Relaxed structures from a DFT study of the C11b MoSi2(110) / 3 atomic planes of Ta-terminated rock-salt TaN(111) / C11b MoSi2(110) junction

They can include metastable forms and reference structures, such as a clean host or a free molecule. Learned potentials proposed many of the starting structures, and made any amorphous part.

The stack (30 Mo, 7 N, 60 Si and 14 Ta atoms), relaxed in r2SCAN under constraints:
111
Lattice="7.9539 0 0 -3.977 6.9025 0 0 0 39" pbc="T T F"
Si 1.305 0 6.5
Mo 3.977 0 6.5
Si 6.649 0 6.5
Mo 0 2.301 6.5
Si 2.672 2.301 6.5
Si 5.282 2.301 6.5
Si -1.305 4.602 6.5
Si 1.305 4.602 6.5
Mo 3.977 4.602 6.5
Mo 0 0 8.752
Si 2.672 0 8.752
Si 5.282 0 8.752
Si -1.305 2.301 8.752
Si 1.305 2.301 8.752
Mo 3.977 2.301 8.752
Mo 0 4.602 8.752
Si 2.672 4.602 8.752
Si 5.282 4.602 8.752
Si 6.635 0.001 10.981
Mo -0.002 2.303 11
Si 2.672 2.306 11.005
Si 5.285 2.307 11.011
Si -1.302 4.595 11.009
Si 1.307 4.599 11.007
Mo 3.976 4.603 11.001
Si -2.675 6.9 10.987
Mo 0.006 6.899 10.998
Si 2.703 0.018 13.184
Si 5.297 4.597 13.248
Mo 3.949 6.892 13.219
Si -1.326 2.301 13.273
Si 1.301 2.312 13.253
Mo 3.984 2.314 13.259
Mo -0.001 4.599 13.29
Si 2.659 4.587 13.278
Si 1.327 6.895 13.278
Si 1.351 0.025 15.204
Mo 3.948 0.074 15.462
Mo -0.034 2.236 15.472
Si 2.566 2.319 15.541
Mo 4.041 4.571 15.484
Si 5.277 2.282 15.584
Si -1.256 4.768 15.564
Si 2.714 6.75 15.553
Si 1.299 4.588 15.672
Ta -2.649 6.893 17.685
Ta 6.41 1.023 17.804
Ta -2.1 3.862 17.784
Ta 3.634 1.998 17.852
Ta 0.832 2.933 17.897
Ta 2.998 5.027 17.902
Ta 0.127 5.865 17.889
N 0.231 1.237 19.119
N 4.754 5.289 19.103
N 3.027 0.326 19.179
N 2.53 3.341 19.202
N -0.453 4.214 19.156
N 1.846 6.318 19.239
N 5.277 2.266 19.256
Ta 1.951 1.689 20.469
Ta -0.92 2.529 20.456
Ta 1.245 4.622 20.461
Ta -1.556 5.557 20.506
Ta 4.177 3.693 20.574
Ta 3.622 6.532 20.555
Ta 4.726 0.662 20.673
Si 0.778 2.967 22.686
Si 7.316 0.804 22.805
Si 3.333 2.786 22.794
Si -0.49 5.235 22.817
Si 4.753 5.272 22.774
Mo 2.106 0.578 22.896
Mo 5.99 2.983 22.874
Mo 2.111 5.319 22.886
Si 4.702 0.626 23.154
Si 0.75 0.66 25.08
Mo 6.082 0.663 25.139
Si -0.582 2.968 25.08
Mo 2.078 2.956 25.068
Si 4.734 2.958 25.11
Mo -1.907 5.241 25.1
Si 0.776 5.243 25.106
Si 3.404 5.253 25.085
Si 3.351 0.634 25.175
Si 3.38 2.959 27.35
Si 4.746 5.248 27.348
Mo 2.072 0.656 27.36
Si 4.753 0.654 27.372
Si 7.374 0.651 27.378
Si 0.771 2.956 27.351
Mo 6.056 2.952 27.357
Si -0.594 5.249 27.354
Mo 2.08 5.252 27.359
Si 0.773 0.652 29.607
Si 3.384 0.652 29.607
Mo 6.055 0.652 29.607
Si -0.593 2.953 29.607
Mo 2.078 2.953 29.607
Si 4.75 2.953 29.607
Mo -1.898 5.254 29.607
Si 0.773 5.254 29.607
Si 3.384 5.254 29.607
Mo 2.078 0.652 31.859
Si 4.75 0.652 31.859
Si 7.36 0.652 31.859
Si 0.773 2.953 31.859
Si 3.384 2.953 31.859
Mo 6.055 2.953 31.859
Si -0.593 5.254 31.859
Mo 2.078 5.254 31.859
Si 4.75 5.254 31.859

The stack (30 Mo, 7 N, 60 Si and 14 Ta atoms), relaxed in r2SCAN under constraints:
111
Lattice="7.9539 0 0 -3.977 6.9025 0 0 0 39" pbc="T T F"
Si 1.305 0 6.5
Mo 3.977 0 6.5
Si 6.649 0 6.5
Mo 0 2.301 6.5
Si 2.672 2.301 6.5
Si 5.282 2.301 6.5
Si -1.305 4.602 6.5
Si 1.305 4.602 6.5
Mo 3.977 4.602 6.5
Mo 0 0 8.752
Si 2.672 0 8.752
Si 5.282 0 8.752
Si -1.305 2.301 8.752
Si 1.305 2.301 8.752
Mo 3.977 2.301 8.752
Mo 0 4.602 8.752
Si 2.672 4.602 8.752
Si 5.282 4.602 8.752
Mo 3.97 0.003 10.999
Si 6.652 0.002 10.987
Mo 0.001 2.299 11.001
Si 2.67 2.304 11.007
Si 5.278 2.307 11.008
Si -1.308 4.595 11.011
Si 1.306 4.596 11.006
Mo 3.979 4.6 11
Si -2.659 6.901 10.981
Mo 0.026 0.009 13.22
Si -1.322 2.305 13.249
Si 1.274 6.885 13.184
Si 2.651 0.006 13.277
Si 1.318 2.316 13.279
Mo 3.977 2.304 13.287
Mo -0.003 4.587 13.258
Si 2.678 4.59 13.256
Si 5.302 4.601 13.272
Si 2.624 6.888 15.209
Mo -0.065 2.316 15.479
Si 1.417 4.59 15.546
Mo 4.016 4.665 15.483
Mo 0.018 6.834 15.464
Si 1.265 0.143 15.552
Si 5.23 2.145 15.556
Si -1.301 4.599 15.586
Si 2.676 2.297 15.677
Ta 2.668 6.869 17.69
Ta 6.067 2.993 17.809
Ta 0.318 4.885 17.833
Ta -2.427 5.861 17.806
Ta 3.85 1.034 17.888
Ta 0.947 1.869 17.915
Ta 3.139 3.951 17.905
N -0.799 1.551 19.137
N 0.997 6.556 19.125
N 2.163 0.601 19.173
N 4.395 2.679 19.232
N 1.433 3.63 19.196
N -1.379 4.577 19.244
N 3.786 5.566 19.185
Ta 0.457 0.279 20.465
Ta 2.648 2.361 20.455
Ta -0.254 3.196 20.482
Ta -0.699 6.248 20.537
Ta 5.482 1.237 20.56
Ta 2.045 5.271 20.564
Ta 4.905 4.264 20.679
Si 0.919 1.933 22.693
Si 6.319 2.084 22.813
Si 2.33 4.087 22.817
Si -1.798 6.542 22.823
Si 0.919 6.533 22.784
Mo 3.66 1.914 22.891
Mo -0.4 4.299 22.905
Mo 3.557 6.468 22.886
Si 4.948 4.244 23.16
Mo -0.382 1.927 25.083
Si 2.278 1.914 25.09
Si 4.917 1.925 25.121
Si 0.945 4.225 25.093
Si -3.059 6.543 25.113
Mo -0.378 6.545 25.111
Si 2.271 6.532 25.097
Si -1.656 4.248 25.185
Mo 3.57 4.221 25.15
Si 0.925 1.927 27.363
Mo 3.594 1.931 27.368
Si 6.271 1.923 27.361
Mo -0.375 4.227 27.371
Si 2.277 4.232 27.388
Si 4.897 4.228 27.383
Si -1.688 6.537 27.364
Si 0.926 6.538 27.359
Mo 3.594 6.533 27.37
Mo -0.381 1.93 29.618
Si 2.29 1.93 29.618
Si 4.9 1.93 29.618
Si -1.687 4.231 29.618
Si 0.924 4.231 29.618
Mo 3.595 4.231 29.618
Si -3.053 6.532 29.618
Mo -0.381 6.532 29.618
Si 2.29 6.532 29.618
Si 0.924 1.93 31.87
Mo 3.595 1.93 31.87
Si 6.267 1.93 31.87
Mo -0.381 4.231 31.87
Si 2.29 4.231 31.87
Si 4.9 4.231 31.87
Si -1.686 6.532 31.87
Si 0.924 6.532 31.87
Mo 3.595 6.532 31.87

The stack (30 Mo, 7 N, 60 Si and 14 Ta atoms), relaxed in r2SCAN under constraints:
111
Lattice="7.9539 0 0 -3.977 6.9025 0 0 0 39" pbc="T T F"
Si 1.305 0 6.5
Mo 3.977 0 6.5
Si 6.649 0 6.5
Mo 0 2.301 6.5
Si 2.672 2.301 6.5
Si 5.282 2.301 6.5
Si -1.305 4.602 6.5
Si 1.305 4.602 6.5
Mo 3.977 4.602 6.5
Mo 0 0 8.752
Si 2.672 0 8.752
Si 5.282 0 8.752
Si -1.305 2.301 8.752
Si 1.305 2.301 8.752
Mo 3.977 2.301 8.752
Mo 0 4.602 8.752
Si 2.672 4.602 8.752
Si 5.282 4.602 8.752
Mo 3.976 0.003 10.997
Mo 0.007 2.299 10.991
Si 2.658 2.302 10.987
Si 5.28 2.298 10.988
Si -1.306 4.607 11.008
Si 1.309 4.608 11.014
Mo 3.975 4.601 10.998
Si -2.67 6.899 11.01
Si 2.676 6.896 11.013
Si -1.277 2.318 13.183
Mo 3.952 2.286 13.222
Mo 0.008 4.613 13.248
Mo 0.002 0.002 13.275
Si 1.321 2.296 13.279
Si 2.65 4.603 13.283
Si 5.276 4.612 13.259
Si -1.319 6.885 13.283
Si 1.324 6.898 13.252
Si 5.334 2.323 15.222
Si 6.698 0.142 15.544
Si 2.716 2.155 15.549
Mo -0.027 2.375 15.462
Si -1.407 4.624 15.541
Mo 3.935 4.557 15.471
Mo 0.053 6.871 15.469
Si 1.294 4.596 15.603
Si -2.669 6.895 15.689
Ta 5.24 2.335 17.704
Ta 2.372 3.306 17.804
Ta 1.903 6.191 17.785
Ta 2.996 0.393 17.916
Ta 0.158 1.245 17.871
Ta -0.386 4.311 17.88
Ta 4.776 5.288 17.893
N 6.391 0.993 19.115
N 3.637 2.018 19.15
N 0.692 2.89 19.184
N -2.078 3.955 19.222
N 3.027 4.967 19.151
N 0.132 5.956 19.208
N -2.653 6.884 19.305
Ta 4.769 0.682 20.538
Ta 1.96 1.635 20.497
Ta 4.148 3.7 20.464
Ta 1.247 4.568 20.453
Ta -0.989 2.568 20.569
Ta 3.529 6.623 20.593
Ta -1.546 5.595 20.7
Si 2.414 3.302 22.694
Si 3.677 1.005 22.828
Si 6.393 0.983 22.791
Si -0.135 3.452 22.803
Si 3.844 5.445 22.829
Mo 1.079 0.927 22.901
Mo 5.168 3.271 22.895
Mo 1.093 5.664 22.906
Si -1.499 5.614 23.174
Si -0.206 0.995 25.107
Si 2.421 1.006 25.121
Mo 5.102 1.007 25.115
Si -1.535 3.29 25.127
Mo 1.12 3.289 25.088
Si 3.778 3.279 25.096
Si 2.444 5.588 25.095
Mo -2.885 5.586 25.156
Si -0.15 5.611 25.191
Mo 1.119 0.995 27.376
Si 3.792 0.999 27.371
Si 6.405 1.001 27.364
Si -0.181 3.288 27.367
Si 2.427 3.292 27.368
Mo 5.096 3.297 27.373
Si -1.554 5.594 27.389
Mo 1.127 5.592 27.376
Si 3.779 5.596 27.395
Si -0.185 0.994 29.624
Si 2.425 0.994 29.624
Mo 5.097 0.994 29.624
Si -1.552 3.295 29.624
Mo 1.12 3.295 29.624
Si 3.792 3.295 29.624
Mo -2.857 5.596 29.624
Si -0.185 5.596 29.624
Si 2.425 5.596 29.624
Mo 1.12 0.994 31.876
Si 3.792 0.994 31.876
Si 6.402 0.994 31.876
Si -0.185 3.295 31.876
Si 2.425 3.295 31.876
Mo 5.097 3.295 31.876
Si -1.552 5.596 31.876
Mo 1.12 5.596 31.876
Si 3.792 5.596 31.876

One of the parted halves (15 Mo, 7 N, 30 Si and 14 Ta atoms), relaxed in r2SCAN with the first 18 atoms held:
66
Lattice="7.9539 0 0 -3.977 6.9025 0 0 0 39" pbc="T T F"
Si 1.305 0 6.5
Mo 3.977 0 6.5
Si 6.649 0 6.5
Mo 0 2.301 6.5
Si 2.672 2.301 6.5
Si 5.282 2.301 6.5
Si -1.305 4.602 6.5
Si 1.305 4.602 6.5
Mo 3.977 4.602 6.5
Mo 0 0 8.752
Si 2.672 0 8.752
Si 5.282 0 8.752
Si -1.305 2.301 8.752
Si 1.305 2.301 8.752
Mo 3.977 2.301 8.752
Mo 0 4.602 8.752
Si 2.672 4.602 8.752
Si 5.282 4.602 8.752
Mo 3.975 0.002 10.997
Mo 0.006 2.297 10.992
Si 2.657 2.301 10.986
Si 5.279 2.297 10.989
Si -1.307 4.606 11.009
Si 1.308 4.607 11.015
Mo 3.974 4.6 10.999
Si -2.67 6.898 11.01
Si 2.675 6.896 11.013
Si -1.277 2.316 13.185
Mo 3.949 2.285 13.221
Mo 0.005 4.61 13.246
Si 1.317 2.294 13.279
Si 2.647 4.599 13.282
Si 5.273 4.608 13.26
Mo -3.977 6.902 13.277
Si -1.319 6.883 13.283
Si 1.32 6.897 13.253
Si 5.332 2.321 15.22
Si 6.698 0.132 15.544
Si 2.708 2.145 15.549
Mo -0.04 2.375 15.463
Mo 3.927 4.542 15.474
Si -1.413 4.631 15.537
Mo 0.057 6.871 15.471
Si 1.289 4.593 15.615
Si -2.674 6.894 15.694
Ta 5.244 2.318 17.694
Ta 2.372 3.304 17.803
Ta 1.903 6.181 17.793
Ta 2.973 0.385 17.926
Ta 0.151 1.237 17.89
Ta -0.366 4.327 17.866
Ta 4.78 5.282 17.899
N 6.405 0.992 19.137
N 3.078 4.924 19.137
N 3.611 1.982 19.158
N 0.712 2.899 19.159
N -2.089 3.911 19.161
N 0.159 5.965 19.164
N 1.318 0 19.274
Ta 1.336 4.587 20.395
Ta 4.758 0.657 20.483
Ta 1.897 1.641 20.517
Ta -0.955 2.604 20.492
Ta 4.193 3.58 20.468
Ta -1.495 5.562 20.519
Ta 3.592 6.555 20.52

One of the parted halves (15 Mo and 30 Si atoms), relaxed in r2SCAN with the first 18 atoms held:
45
Lattice="7.9539 0 0 -3.977 6.9025 0 0 0 39" pbc="T T F"
Si -0.185 0.994 29.624
Si 2.425 0.994 29.624
Mo 5.097 0.994 29.624
Si -1.552 3.295 29.624
Mo 1.12 3.295 29.624
Si 3.792 3.295 29.624
Mo -2.857 5.596 29.624
Si -0.185 5.596 29.624
Si 2.425 5.596 29.624
Mo 1.12 0.994 31.876
Si 3.792 0.994 31.876
Si 6.402 0.994 31.876
Si -0.185 3.295 31.876
Si 2.425 3.295 31.876
Mo 5.097 3.295 31.876
Si -1.552 5.596 31.876
Mo 1.12 5.596 31.876
Si 3.792 5.596 31.876
Si 3.813 0.995 22.883
Si 6.384 0.996 22.883
Si -0.164 3.296 22.883
Si 2.408 3.296 22.883
Si -1.57 5.597 22.883
Si 3.813 5.597 22.883
Mo 1.122 0.995 22.972
Mo 5.098 3.296 22.972
Mo 1.122 5.597 22.972
Si -0.18 0.995 25.101
Si 2.423 0.995 25.101
Mo 5.098 0.995 25.148
Si -1.554 3.296 25.101
Mo 1.121 3.296 25.148
Si 3.797 3.296 25.101
Mo -2.856 5.597 25.148
Si -0.18 5.597 25.101
Si 2.423 5.597 25.101
Mo 1.121 0.995 27.384
Si 3.784 0.994 27.371
Si 6.411 0.995 27.371
Si -0.193 3.295 27.371
Si 2.434 3.295 27.371
Mo 5.098 3.295 27.384
Si -1.543 5.596 27.371
Mo 1.121 5.596 27.384
Si 3.784 5.596 27.371
